Relaxed structures from a DFT study of interstitial C at the coincidence interface of B20 CoSi(001) with O-terminated α-quartz SiO2(0001)

They can include metastable forms and reference structures, such as a clean host or a free molecule. Learned potentials proposed many of the starting structures, and made any amorphous part.

A periodic cell (CCo81O84Si116, net moment 20.2 μB), relaxed in r2SCAN with the first 53 atoms held:
282
Lattice="8.7644 0 0 -4.3822 17.5288 0 0.4487 0.4788 22.386" pbc="T T T"
Si 4.961 2.106 0.055
Si 5.24 7.024 0.192
Co 1.742 8.999 0.379
Si 0.798 11.449 0.407
Si 0.875 2.585 0.453
Si -3.545 15.672 0.505
Si 0.904 15.664 0.513
Co 1.72 0.313 0.612
Co 6.08 4.742 0.554
Co 1.71 4.808 0.555
Si 0.775 6.864 0.585
Co 6.117 9.206 0.722
Co 1.696 13.531 0.729
Co 6.09 0.322 0.773
Co -2.66 13.545 0.801
Si -0.496 4.602 1.247
Si 8.269 0.207 1.279
Si -0.508 8.976 1.32
Si 3.877 13.313 1.329
Si 3.868 0.141 1.441
Co 3.057 2.437 1.383
Si 3.843 4.599 1.356
Co -1.408 6.84 1.446
Co 3.075 6.915 1.446
Si 3.875 9.056 1.356
Co -1.292 11.284 1.366
Si -0.504 13.457 1.439
Co 7.423 2.461 1.516
Co 2.893 11.208 1.535
Co -1.381 15.606 1.588
Co 3.031 15.618 1.562
Si 5.923 9.866 20.24
Si 1.779 1.91 20.289
Si 1.935 6.838 20.293
Si 1.665 12.05 20.29
Si -2.712 14.77 20.303
Si 1.408 17.558 20.334
Si 5.902 5.007 20.362
O 5.599 11.293 20.96
O 2.257 5.487 21.055
O 2.32 0.68 21.152
O 5.605 1.396 21.216
O 0.958 2.953 21.24
O -2.026 13.551 21.185
O 5.63 6.295 21.336
O 5.339 15.816 21.296
O 1.158 16.252 21.252
O 1.503 8 21.426
O 6.083 8.739 21.401
O 1.635 10.843 21.438
O 1.351 13.187 21.415
O 6.093 3.86 21.544
Si -2.283 12.115 22.076
Co 0.818 1.564 2.699
Co 5.183 1.573 2.748
Si 1.702 3.802 2.693
Si 6.033 3.772 2.681
Co 0.806 5.927 2.729
Co 5.169 5.914 2.716
Si 6.024 8.146 2.745
Si 1.685 8.171 2.709
Co 0.767 10.274 2.669
Co 5.17 10.328 2.795
Si -2.738 12.508 2.776
Si 1.652 12.554 2.795
Co 0.787 14.713 2.843
Co 5.149 14.696 2.794
Si -2.722 16.943 2.772
Si 1.692 16.934 2.802
Si -1.341 5.958 3.533
Si -1.372 10.345 3.54
Si 3.042 1.597 3.556
Si 7.441 1.584 3.565
Co -0.422 3.71 3.641
Co 3.933 3.714 3.621
Si 3.041 5.97 3.554
Co -0.444 8.105 3.635
Co 3.926 8.102 3.649
Si 3.028 10.344 3.595
Si -1.364 14.724 3.643
Si 3.038 14.727 3.622
Co -0.457 12.463 3.67
Co 3.912 12.476 3.707
Co -0.434 16.873 3.711
Co 3.947 16.882 3.678
Co 1.734 0.282 4.916
Co 6.135 0.289 4.933
Co 1.738 4.635 4.889
Co 6.126 4.622 4.855
Si 5.231 6.761 4.947
Co 1.71 9.036 4.891
Co 6.085 9.013 4.901
Co -2.676 13.408 4.947
Co 1.725 13.392 4.941
Si 0.881 2.408 4.967
Si 5.236 2.408 4.954
Si 0.855 6.77 4.951
Si 0.829 11.158 4.986
Si 5.233 11.163 5.006
Si -3.543 15.545 5.013
Si 0.853 15.553 5.035
Si 3.854 0.219 5.828
Si 8.26 0.193 5.825
Co 7.368 2.464 5.806
Si -0.508 4.61 5.751
Si 3.866 4.576 5.765
Co -1.395 6.818 5.783
Co 2.988 6.823 5.816
Si -0.55 8.979 5.765
Si 3.847 8.966 5.788
Si -0.53 13.348 5.819
Si 3.854 13.364 5.84
Co 2.993 15.616 5.846
Co 3.02 2.425 5.852
Co -1.401 11.21 5.855
Co 2.934 11.241 5.864
Co -1.411 15.642 5.855
Co 0.77 1.525 7.105
Co 5.235 1.494 7.079
Si 1.689 3.737 7.142
Co 0.823 5.894 7.099
Co 5.176 5.884 7.078
Si 6.039 8.134 7.121
Co 0.808 10.231 7.084
Co 5.137 10.279 7.122
Co 0.792 14.672 7.114
Si 6.082 3.729 7.21
Si 1.683 8.119 7.164
Si -2.744 12.532 7.228
Co 5.15 14.704 7.167
Si -2.72 16.924 7.237
Si 1.729 16.918 7.274
Si 1.633 12.495 7.401
Si 7.443 5.982 7.942
Si -1.382 14.658 7.878
Si 2.907 14.67 7.93
Si 7.4 1.51 7.953
Si 3.16 1.565 8.049
Co 3.936 3.701 7.982
Co -0.439 3.769 7.951
Si 3.024 5.939 7.954
Co -0.461 8.082 7.951
Si 2.991 10.309 7.963
Si -1.26 10.4 8.047
Co 3.877 12.516 8.038
Co -0.551 12.558 8.05
Co 3.884 8.065 8.066
Co -0.425 16.84 8.117
Co 3.916 16.883 8.166
Co 6.125 9.052 9.187
Co 1.664 0.456 9.26
Co 1.702 4.609 9.308
Co 6.145 4.715 9.252
Si 5.293 6.814 9.35
Co 1.729 8.934 9.376
Co -2.715 13.399 9.387
Si 0.67 2.444 9.515
Si 0.808 6.801 9.46
Co 0.683 11.114 9.491
Si 5.233 11.125 9.459
Co 1.813 16.072 9.519
Si -2.822 15.752 9.623
Co 5.338 0.934 9.688
Co 1.778 13.319 9.702
Co 7.146 2.648 9.829
Co 3.943 14.861 9.84
Si 4.014 4.723 9.939
Co -0.562 14.99 9.939
Si -0.528 9.072 10.026
Co 2.955 11.065 10.025
C 0.188 16.77 9.977
Co -1.342 6.962 10.138
Si 7.674 0.258 10.187
Co 3.019 2.455 10.232
Si -0.515 4.711 10.2
Co 2.954 6.69 10.241
Si 4.008 9.043 10.165
Si -0.848 12.584 10.403
Si 4.09 12.837 10.691
Si -1.241 17.559 10.822
Si 1.635 14.812 11.371
Si 5.787 2.311 11.475
Si 1.877 5.133 11.451
Si 1.628 10.051 11.469
O 4.018 8.052 11.579
O 3.804 17.725 11.775
O 0.192 4.948 11.92
O 4.312 2.895 12.016
O 7.095 6.785 12.02
O -1.187 12.222 11.989
O 0.168 15.033 12.16
O 0.169 10.024 12.271
O 4.311 12.755 12.321
O -1.393 17.145 12.412
O 2.614 14.772 12.687
O 2.518 4.573 12.841
O 2.498 9.69 12.828
O 6.541 1.937 12.883
Si -0.694 5.995 12.96
Si 7.888 1.032 13.136
Si 3.633 8.581 13.093
Si -0.544 11.227 13.096
Si -0.495 16.065 13.242
Si 3.654 3.557 13.373
Si 3.687 13.786 13.393
O 0.381 1.954 13.592
O 0.473 6.858 13.673
O 4.897 9.255 13.797
O 0.533 12.087 13.936
O 7.37 5.016 14.036
O 3.038 7.388 14.004
O 4.864 14.703 13.973
O 0.636 16.902 14.008
O -1.581 10.492 14.068
O 2.94 2.394 14.216
O 4.788 4.346 14.162
O -1.351 15.198 14.283
O 3.162 17.561 14.356
O 2.99 12.914 14.552
Si 1.466 2.035 14.804
Si 1.639 7.066 14.771
Si 6.048 9.661 14.842
Si 6.15 4.594 14.999
Si -2.675 14.637 15.006
Si 1.622 12.279 15.113
Si 1.801 17.113 15.103
O 1.54 0.588 15.494
O 6.597 8.306 15.545
O -2.438 13.124 15.522
O 1.828 5.72 15.626
O 1.234 8.299 15.728
O 6.545 3.232 15.757
O 1.974 10.849 15.76
O 2.097 15.717 15.849
O 1.093 3.185 15.879
O 5.851 5.79 16.033
O 5.484 10.643 15.997
O 5.698 0.74 16.125
O 1.029 13.301 16.22
O -3.053 15.561 16.262
Si 1.481 9.6 16.645
Si 1.414 4.56 16.673
Si 6.122 7.241 16.677
Si 5.839 12.076 16.656
Si -3.042 17.101 16.732
Si 6.003 2.159 16.843
Si 1.472 14.691 16.931
O 4.731 7.737 17.329
O 0.09 10.003 17.361
O 4.48 12.59 17.351
O 4.657 2.737 17.507
O 0.063 4.973 17.457
O 4.3 17.351 17.458
O 0.158 15.368 17.56
O 2.659 4.42 17.688
O 2.617 9.296 17.742
O -1.723 11.914 17.736
O -1.75 17.283 17.679
O 7.28 7.099 17.797
O 7.157 1.956 17.948
O 2.609 14.371 18.038
Si 3.813 8.475 18.431
Si -0.637 10.947 18.446
Si 3.761 3.602 18.539
Si -0.54 6.009 18.545
Si -0.688 16.386 18.496
Si 8.141 0.846 18.596
Si 3.769 13.376 18.563
O 0.697 1.558 19.14
O 0.329 17.458 19.142
O 4.726 9.54 19.236
O 0.465 11.844 19.228
O 4.742 4.642 19.325
O 0.667 6.776 19.269
O 4.911 14.194 19.332
O 3.207 7.405 19.458
O -1.421 9.989 19.488
O 3.058 12.277 19.53
O -1.496 15.439 19.512
O 3.045 2.639 19.584
O 7.304 5.193 19.601
O 2.908 17.572 19.715

A periodic cell (CCo81O84Si116, net moment 18.3 μB), relaxed in r2SCAN with the first 53 atoms held:
282
Lattice="8.7644 0 0 -4.3822 17.5288 0 0.4487 0.4788 22.386" pbc="T T T"
Si 4.961 2.106 0.055
Si 5.24 7.024 0.192
Co 1.742 8.999 0.379
Si 0.798 11.449 0.407
Si 0.875 2.585 0.453
Si -3.545 15.672 0.505
Si 0.904 15.664 0.513
Co 1.72 0.313 0.612
Co 6.08 4.742 0.554
Co 1.71 4.808 0.555
Si 0.775 6.864 0.585
Co 6.117 9.206 0.722
Co 1.696 13.531 0.729
Co 6.09 0.322 0.773
Co -2.66 13.545 0.801
Si -0.496 4.602 1.247
Si 8.269 0.207 1.279
Si -0.508 8.976 1.32
Si 3.877 13.313 1.329
Si 3.868 0.141 1.441
Co 3.057 2.437 1.383
Si 3.843 4.599 1.356
Co -1.408 6.84 1.446
Co 3.075 6.915 1.446
Si 3.875 9.056 1.356
Co -1.292 11.284 1.366
Si -0.504 13.457 1.439
Co 7.423 2.461 1.516
Co 2.893 11.208 1.535
Co -1.381 15.606 1.588
Co 3.031 15.618 1.562
Si 5.923 9.866 20.24
Si 1.779 1.91 20.289
Si 1.935 6.838 20.293
Si 1.665 12.05 20.29
Si -2.712 14.77 20.303
Si 1.408 17.558 20.334
Si 5.902 5.007 20.362
O 5.599 11.293 20.96
O 2.257 5.487 21.055
O 2.32 0.68 21.152
O 5.605 1.396 21.216
O 0.958 2.953 21.24
O -2.026 13.551 21.185
O 5.63 6.295 21.336
O 5.339 15.816 21.296
O 1.158 16.252 21.252
O 1.503 8 21.426
O 6.083 8.739 21.401
O 1.635 10.843 21.438
O 1.351 13.187 21.415
O 6.093 3.86 21.544
Si -2.283 12.115 22.076
Co 0.816 1.568 2.697
Co 5.182 1.578 2.744
Si 1.701 3.804 2.692
Si 6.034 3.775 2.682
Co 0.808 5.93 2.729
Co 5.17 5.915 2.715
Si 1.684 8.176 2.716
Co 0.775 10.281 2.664
Si 6.032 8.151 2.751
Co 5.174 10.331 2.796
Si -2.73 12.509 2.777
Si 1.656 12.557 2.797
Co 0.793 14.716 2.847
Co 5.153 14.697 2.799
Si -2.719 16.948 2.776
Si 1.692 16.938 2.807
Si -1.338 5.966 3.535
Si -1.362 10.347 3.54
Si 3.042 1.597 3.556
Si 7.435 1.588 3.569
Co -0.424 3.716 3.638
Co 3.93 3.718 3.62
Si 3.042 5.977 3.553
Co -0.451 8.113 3.633
Co 3.934 8.109 3.65
Si 3.029 10.343 3.595
Si -1.354 14.729 3.643
Si 3.043 14.735 3.626
Co -0.451 12.463 3.676
Co 3.919 12.484 3.703
Co -0.434 16.879 3.71
Co 3.95 16.891 3.681
Co 1.736 0.293 4.922
Co 6.12 0.294 4.941
Co 1.737 4.644 4.886
Co 6.124 4.631 4.851
Si 0.857 6.785 4.945
Si 5.232 6.767 4.946
Co 1.712 9.037 4.903
Co 6.088 9.029 4.911
Co -2.665 13.413 4.946
Si 0.876 2.415 4.965
Si 5.231 2.412 4.952
Si 0.843 11.155 4.991
Si 5.242 11.172 5.004
Co 1.738 13.392 4.952
Si -3.535 15.561 5.016
Si 0.862 15.567 5.04
Si -0.51 4.613 5.749
Si 3.849 0.215 5.849
Si 8.249 0.223 5.826
Co 3.011 2.43 5.848
Co 7.359 2.476 5.799
Si 3.863 4.583 5.761
Co -1.391 6.826 5.785
Co 2.986 6.83 5.817
Si -0.536 8.991 5.771
Si 3.844 8.973 5.79
Si -0.505 13.361 5.814
Si 3.873 13.382 5.836
Co 2.999 15.633 5.847
Co -1.391 11.224 5.869
Co 2.976 11.246 5.865
Co -1.399 15.641 5.851
Co 0.785 1.546 7.096
Co 5.209 1.513 7.078
Si 1.686 3.745 7.138
Co 0.818 5.905 7.092
Co 5.175 5.892 7.074
Si 6.031 8.135 7.109
Co 0.816 10.267 7.112
Co 5.123 10.298 7.135
Co 0.831 14.701 7.136
Si 6.079 3.738 7.202
Si 1.676 8.139 7.165
Si -2.728 12.534 7.211
Co 5.172 14.719 7.18
Si -2.712 16.94 7.243
Si 1.67 12.517 7.299
Si 1.68 16.955 7.305
Si -1.359 14.661 7.842
Si 3.024 5.946 7.948
Si 7.44 5.982 7.939
Co -0.472 8.079 7.949
Si 2.983 14.756 7.929
Si 7.395 1.547 7.964
Co 3.93 3.719 7.969
Co -0.432 3.782 7.951
Si 2.958 10.315 7.992
Co 3.901 12.491 8.038
Si 3.161 1.586 8.063
Co 3.876 8.072 8.053
Si -1.237 10.4 8.06
Co -0.507 12.586 8.064
Co 3.899 16.959 8.088
Co -0.481 16.822 8.25
Co 6.149 4.714 9.243
Co 6.104 9.035 9.165
Co 1.708 0.442 9.27
Co 1.695 4.631 9.291
Si 5.286 6.809 9.339
Co 1.735 8.907 9.411
Co -2.778 13.392 9.369
Si 0.684 2.435 9.53
Si 0.8 6.8 9.455
Si 5.208 11.093 9.452
Co 1.756 16.072 9.464
Co 5.419 0.908 9.632
Co 0.522 11.021 9.648
Co 1.996 13.478 9.558
Si -2.543 15.754 9.657
Co 7.157 2.675 9.846
Co 4.087 15.153 9.826
Si 4.021 4.728 9.937
C 0.357 12.785 9.937
Co -0.429 14.498 9.886
Si -0.566 9.036 10.023
Co 2.976 11.052 10.05
Co -1.352 6.955 10.147
Co 3.021 2.52 10.225
Si -0.514 4.717 10.204
Co 2.956 6.69 10.236
Si 3.992 9.014 10.162
Si 3.228 17.726 10.192
Si 4.029 12.994 10.519
Si -0.847 17.672 10.538
Si -1.324 12.3 10.586
Si 1.748 14.845 11.303
Si 5.712 2.185 11.426
Si 1.881 5.122 11.441
Si 1.517 9.936 11.457
O 4.044 8.066 11.599
O 3.803 17.715 11.762
O 0.198 4.945 11.923
O 4.28 2.864 11.992
O 7.093 6.768 12.023
O 0.235 14.928 12.017
O 4.191 12.72 12.146
O -1.132 17.089 12.079
O -1.476 11.948 12.18
O 0.142 9.874 12.39
O 2.552 9.795 12.746
O 2.649 14.787 12.663
O 6.489 1.878 12.848
O 2.53 4.581 12.836
Si -0.698 5.979 12.967
Si 7.859 1.02 13.117
Si 3.643 8.65 13.085
Si -0.428 16.006 13.062
Si -0.575 11.076 13.21
Si 3.678 13.717 13.31
Si 3.645 3.532 13.352
O 0.335 1.962 13.582
O 0.466 6.843 13.683
O 4.908 9.316 13.805
O 0.511 12.056 13.895
O 4.895 14.571 13.882
O 0.662 16.801 13.928
O 7.357 5.01 14.047
O 3.006 7.485 14.005
O -1.376 15.178 14.062
O 2.908 2.374 14.183
O 4.782 4.306 14.153
O -1.467 10.352 14.311
O 3.155 17.542 14.341
O 2.984 12.842 14.463
Si 1.431 2.052 14.784
Si 1.629 7.085 14.775
Si 6.024 9.608 14.929
Si -2.631 14.596 14.895
Si 6.142 4.542 14.996
Si 1.615 12.245 15.065
Si 1.785 17.071 15.056
O 1.494 0.62 15.501
O -2.386 13.104 15.49
O 1.866 5.746 15.63
O 6.5 8.209 15.575
O 6.545 3.162 15.715
O 1.186 8.29 15.749
O 1.958 10.821 15.728
O 1.081 3.224 15.838
O 2.102 15.696 15.832
O 5.636 0.696 16.061
O 5.828 5.69 16.083
O 5.46 10.627 16.051
O -2.997 15.565 16.121
O 1.052 13.283 16.173
Si 1.468 9.594 16.648
Si 5.857 12.084 16.646
Si 1.436 4.573 16.658
Si 6.073 7.149 16.717
Si -3.018 17.07 16.691
Si 6.001 2.092 16.804
Si 1.48 14.666 16.91
O 4.501 12.63 17.326
O 4.686 7.658 17.361
O 0.092 10.01 17.377
O 4.693 2.697 17.522
O 0.092 4.977 17.461
O 4.354 17.247 17.495
O 0.166 15.327 17.552
O -1.712 17.246 17.619
O 2.691 4.391 17.654
O 2.622 9.294 17.729
O -1.715 11.929 17.735
O 7.249 7.057 17.821
O 7.188 1.853 17.864
O 2.608 14.356 18.026
Si 3.807 8.47 18.437
Si 3.782 3.58 18.527
Si -0.638 10.959 18.453
Si -0.673 16.362 18.477
Si 8.168 0.785 18.584
Si -0.534 5.991 18.556
Si 3.774 13.373 18.557
O 0.701 1.54 19.136
O 0.338 17.438 19.131
O 4.742 9.534 19.217
O 0.462 11.857 19.232
O 4.752 4.634 19.315
O 0.667 6.778 19.27
O 4.905 14.19 19.341
O 3.205 7.422 19.483
O -1.419 9.999 19.494
O 3.057 12.267 19.516
O -1.504 15.439 19.498
O 3.044 2.637 19.577
O 7.319 5.169 19.618
O 2.912 17.562 19.719

A periodic cell (CCo81O84Si116, net moment 20.3 μB), relaxed in r2SCAN with the first 53 atoms held:
282
Lattice="8.7644 0 0 -4.3822 17.5288 0 0.4487 0.4788 22.386" pbc="T T T"
Si 4.961 2.106 0.055
Si 5.24 7.024 0.192
Co 1.742 8.999 0.379
Si 0.798 11.449 0.407
Si 0.875 2.585 0.453
Si -3.545 15.672 0.505
Si 0.904 15.664 0.513
Co 1.72 0.313 0.612
Co 6.08 4.742 0.554
Co 1.71 4.808 0.555
Si 0.775 6.864 0.585
Co 6.117 9.206 0.722
Co 1.696 13.531 0.729
Co 6.09 0.322 0.773
Co -2.66 13.545 0.801
Si -0.496 4.602 1.247
Si 8.269 0.207 1.279
Si -0.508 8.976 1.32
Si 3.877 13.313 1.329
Si 3.868 0.141 1.441
Co 3.057 2.437 1.383
Si 3.843 4.599 1.356
Co -1.408 6.84 1.446
Co 3.075 6.915 1.446
Si 3.875 9.056 1.356
Co -1.292 11.284 1.366
Si -0.504 13.457 1.439
Co 7.423 2.461 1.516
Co 2.893 11.208 1.535
Co -1.381 15.606 1.588
Co 3.031 15.618 1.562
Si 5.923 9.866 20.24
Si 1.779 1.91 20.289
Si 1.935 6.838 20.293
Si 1.665 12.05 20.29
Si -2.712 14.77 20.303
Si 1.408 17.558 20.334
Si 5.902 5.007 20.362
O 5.599 11.293 20.96
O 2.257 5.487 21.055
O 2.32 0.68 21.152
O 5.605 1.396 21.216
O 0.958 2.953 21.24
O -2.026 13.551 21.185
O 5.63 6.295 21.336
O 5.339 15.816 21.296
O 1.158 16.252 21.252
O 1.503 8 21.426
O 6.083 8.739 21.401
O 1.635 10.843 21.438
O 1.351 13.187 21.415
O 6.093 3.86 21.544
Si -2.283 12.115 22.076
Co 0.815 1.569 2.699
Co 5.182 1.577 2.748
Si 1.702 3.8 2.695
Si 6.035 3.772 2.685
Co 0.808 5.926 2.729
Co 5.17 5.915 2.715
Si 6.027 8.148 2.745
Si 1.686 8.172 2.706
Co 0.77 10.277 2.667
Co 5.173 10.33 2.793
Si -2.739 12.511 2.774
Si 1.657 12.56 2.795
Co 0.789 14.716 2.847
Co 5.145 14.699 2.796
Si -2.722 16.949 2.778
Si 1.692 16.939 2.81
Si -1.337 5.959 3.534
Si -1.367 10.347 3.536
Si 3.042 1.597 3.559
Si 7.435 1.585 3.573
Co -0.423 3.712 3.644
Co 3.933 3.715 3.623
Si 3.042 5.97 3.553
Co -0.438 8.107 3.632
Co 3.929 8.103 3.65
Si 3.034 10.346 3.586
Si -1.363 14.734 3.639
Si 3.037 14.739 3.629
Co -0.454 12.469 3.665
Co 3.908 12.481 3.709
Co -0.432 16.881 3.709
Co 3.944 16.89 3.683
Co 1.73 0.293 4.923
Co 6.12 0.292 4.947
Co 1.741 4.638 4.89
Co 6.129 4.627 4.856
Si 0.862 6.773 4.947
Si 5.238 6.763 4.947
Co 6.088 9.018 4.903
Co 1.723 9.051 4.886
Co -2.676 13.416 4.934
Co 1.727 13.401 4.949
Si 0.875 2.411 4.973
Si 5.234 2.408 4.962
Si 0.836 11.169 4.976
Si 5.239 11.169 4.994
Si -3.551 15.561 5.015
Si 0.851 15.566 5.053
Si 8.241 0.21 5.841
Co 3.017 2.432 5.849
Co 7.361 2.468 5.812
Si -0.505 4.61 5.759
Si 3.87 4.583 5.765
Co -1.382 6.824 5.784
Co 2.99 6.829 5.813
Si -0.545 8.983 5.758
Si 3.852 8.964 5.789
Co -1.396 11.217 5.839
Si -0.512 13.366 5.799
Si 3.856 13.378 5.834
Co -1.411 15.647 5.83
Si 3.849 0.216 5.85
Co 2.941 11.252 5.88
Co 2.978 15.623 5.87
Co 0.776 1.544 7.104
Co 5.217 1.501 7.092
Si 1.692 3.744 7.147
Co 0.83 5.91 7.098
Co 5.188 5.893 7.077
Si 6.049 8.134 7.118
Co 0.826 10.229 7.051
Co 5.133 10.292 7.112
Si 6.089 3.732 7.215
Si 1.7 8.129 7.179
Si -2.734 12.538 7.183
Co 0.815 14.691 7.165
Co 5.148 14.712 7.166
Si -2.719 16.945 7.229
Si 1.671 16.931 7.347
Si 1.635 12.496 7.442
Si -1.391 14.661 7.801
Si 7.459 6 7.945
Si 7.408 1.527 7.989
Co 3.94 3.723 7.974
Co -0.422 3.788 7.962
Si 3.041 5.949 7.953
Co -0.439 8.101 7.963
Si 2.975 10.295 7.966
Si -1.229 10.4 8.021
Co 3.913 12.482 8.035
Co -0.565 12.592 8.006
Si 2.962 14.685 7.954
Si 3.159 1.591 8.052
Co 3.893 8.074 8.063
Co 3.907 16.919 8.117
Co -0.5 16.823 8.239
Co 6.168 4.728 9.243
Co 6.154 9.049 9.176
Co 1.718 0.446 9.263
Co 1.711 4.641 9.297
Si 5.308 6.819 9.345
Co -2.691 13.413 9.344
Co 1.765 8.953 9.441
Si 5.319 11.122 9.445
Si 0.698 2.441 9.534
Si 0.828 6.828 9.479
Co 0.643 11.104 9.45
Co 1.761 15.95 9.466
Co 5.463 0.847 9.639
Si -2.586 15.755 9.6
Co -0.259 14.584 9.742
Co 7.148 2.686 9.849
Co 2.033 13.283 9.773
Co 4.071 15.054 9.847
Si 4.041 4.73 9.944
Si -0.508 9.108 10.042
Co 3.103 11.061 10.018
Co -1.323 6.993 10.141
Co 3.041 2.504 10.219
Si -0.5 4.737 10.197
Co 2.977 6.699 10.249
Si 4.057 9.018 10.174
Si 3.217 17.627 10.208
Si -1.01 12.376 10.375
Si -0.832 17.629 10.522
Si 4.227 12.951 10.614
C 1.591 11.855 10.847
Si 1.665 14.788 11.347
Si 5.702 2.153 11.423
Si 1.886 5.128 11.446
Si 1.565 10.145 11.541
O 4.024 8.073 11.609
O 3.815 17.694 11.76
O 0.194 4.962 11.914
O 4.274 2.836 11.994
O 7.083 6.783 12.001
O -1.285 12.064 11.973
O 0.194 14.845 12.12
O -1.129 17.049 12.056
O 4.364 12.805 12.247
O 0.108 9.873 12.322
O 2.659 14.806 12.642
O 6.486 1.853 12.84
O 2.508 4.542 12.831
O 2.518 9.777 12.835
Si -0.732 5.974 12.953
Si 7.852 0.993 13.117
Si 3.579 8.602 13.106
Si -0.611 11.113 13.103
Si -0.468 15.984 13.088
Si 3.626 3.499 13.352
Si 3.667 13.758 13.352
O 0.322 1.935 13.594
O 0.388 6.835 13.728
O 4.819 9.218 13.891
O 7.308 4.966 13.983
O 2.942 7.39 13.958
O 0.429 12.003 13.955
O 0.615 16.792 13.957
O -1.651 10.416 14.084
O 4.775 14.657 14.06
O -1.465 15.212 14.079
O 2.893 2.335 14.178
O 4.743 4.279 14.173
O 3.131 17.515 14.331
O 2.911 12.823 14.414
Si 1.423 2.015 14.792
Si 1.584 7.053 14.782
Si 5.998 9.616 14.898
Si 6.119 4.542 14.98
Si -2.672 14.616 14.964
Si 1.572 12.229 15.071
Si 1.763 17.063 15.059
O 1.488 0.575 15.497
O -2.399 13.106 15.49
O 1.819 5.715 15.636
O 6.573 8.263 15.575
O 6.537 3.183 15.731
O 1.203 8.284 15.75
O 1.962 10.826 15.753
O 2.088 15.692 15.838
O 1.085 3.179 15.86
O 5.84 5.737 16.024
O 5.486 10.63 16.048
O 5.639 0.703 16.061
O 1.031 13.282 16.179
O -2.944 15.542 16.244
Si 5.859 12.086 16.649
Si 1.422 4.539 16.67
Si 6.105 7.182 16.688
Si 1.473 9.588 16.654
Si -3.012 17.074 16.731
Si 5.996 2.099 16.807
Si 1.465 14.662 16.915
O 4.718 7.685 17.343
O 4.5 12.624 17.329
O 0.091 10.002 17.377
O 4.683 2.695 17.521
O 0.082 4.936 17.483
O 4.346 17.259 17.506
O 0.153 15.338 17.552
O 2.686 4.386 17.659
O 2.624 9.283 17.735
O -1.71 11.933 17.738
O -1.712 17.296 17.659
O 7.269 7.046 17.8
O 7.178 1.862 17.875
O 2.598 14.348 18.027
Si 3.817 8.462 18.432
Si 3.78 3.578 18.531
Si -0.637 10.956 18.451
Si -0.676 16.374 18.483
Si 8.162 0.797 18.592
Si -0.531 5.981 18.555
Si 3.771 13.372 18.557
O 0.697 1.552 19.137
O 0.346 17.441 19.13
O 4.738 9.53 19.224
O 0.464 11.853 19.231
O 4.754 4.632 19.314
O 0.671 6.772 19.265
O 4.902 14.191 19.342
O 3.21 7.408 19.472
O -1.42 9.998 19.492
O 3.058 12.267 19.521
O -1.505 15.444 19.5
O 3.047 2.637 19.585
O 7.318 5.176 19.624
O 2.915 17.568 19.73
